Relaxed structures from a DFT study of the aqueous cleavage of the Si-O bond of Si(OSiH3)2(NH2)-OSiH3 (a cluster model of silicon oxynitride) by OH⁻; 3 further explicit waters

They can include metastable forms and fragments. Learned potentials proposed many of the starting structures.

The reactants' complex (18 H, 1 N, 7 O and 4 Si atoms, charge -1, singlet), relaxed in B3LYP-D4 in a continuum of water:
30
pbc="F F F"
N 0.298 -0.96 1.654
Si 0.907 -0.564 0.118
O 1.612 0.899 0.103
Si 1.983 2.294 -0.688
O 1.959 -1.725 -0.322
Si 3.036 -2.243 -1.456
O -0.286 -0.49 -1.009
Si -1.234 -1.499 -1.917
O -2.821 1.286 1.473
O -2.62 -1.358 1.423
O -0.703 1.606 2.928
O -1.681 2.122 -0.73
H 0.798 -1.664 2.194
H 0.019 -0.172 2.252
H 1.49 3.441 0.108
H 1.36 2.306 -2.033
H 3.456 2.38 -0.825
H 2.304 -2.695 -2.664
H 3.955 -1.136 -1.819
H 3.801 -3.37 -0.879
H -2.591 -0.918 -1.995
H -1.28 -2.847 -1.303
H -0.655 -1.598 -3.277
H -2.78 -0.364 1.446
H -1.643 -1.417 1.476
H -1.171 1.334 -0.976
H -1.56 1.528 2.376
H -0.162 2.258 2.459
H -2.165 1.835 0.113
H -3.627 1.73 1.773

The products' complex (18 H, 1 N, 7 O and 4 Si atoms, charge -1, singlet), relaxed in B3LYP-D4 in a continuum of water:
30
pbc="F F F"
N 1.233 -0.025 -1.53
Si -0.698 0.135 -1.133
O -2.424 0.294 -0.908
Si -3.418 0.076 0.363
O -0.51 1.767 -1.489
Si -1.621 2.975 -1.595
O 1.855 -1.044 1.499
Si 1.815 -1.528 3.036
O -0.459 -0.383 0.42
O 2.273 -2.7 -0.506
O -0.887 -0.943 -2.413
O 2.797 1.291 0.731
H 1.586 -0.985 -1.409
H 1.802 0.576 -0.918
H -3.054 0.914 1.536
H -4.791 0.463 -0.058
H -3.466 -1.343 0.81
H -2.339 3.203 -0.317
H -2.612 2.735 -2.674
H -0.867 4.211 -1.926
H 2.667 -0.682 3.929
H 2.296 -2.935 3.209
H 0.436 -1.488 3.619
H 1.427 0.252 -2.494
H 2.123 -2.125 0.304
H 0.443 -0.624 0.783
H -1.819 -1.145 -2.577
H 2.22 1.965 1.121
H 1.534 -3.325 -0.509
H 2.457 0.418 1.096

An intermediate (18 H, 1 N, 7 O and 4 Si atoms, charge -1, singlet), relaxed in B3LYP-D4 in a continuum of water:
30
pbc="F F F"
N -1.477 -0.851 0.318
Si 0.127 -0.381 -0.192
O 1.201 -1.496 -0.872
Si 1.344 -2.099 -2.389
O -0.493 0.073 -1.778
Si -0.355 1.285 -2.845
O 0.768 -0.803 1.438
Si 1.776 -2.017 1.85
O -2.602 1.358 1.685
O -1.012 3.322 0.426
O 0.699 1.21 0.033
O -0.475 0.616 3.451
H -2.152 -1.06 -0.414
H -2.157 2.133 1.278
H 2.405 -3.138 -2.339
H 1.76 -1.07 -3.377
H 0.091 -2.737 -2.864
H -0.819 0.807 -4.175
H 1.044 1.768 -3.007
H -1.193 2.459 -2.476
H 1.278 -3.359 1.444
H 3.155 -1.852 1.317
H 1.88 -2.018 3.336
H -1.551 -1.525 1.077
H -0.365 2.598 0.236
H -0.573 3.877 1.088
H 1.205 1.283 0.856
H 0.004 0.09 2.767
H -2.252 0.587 1.16
H -1.264 0.942 2.967
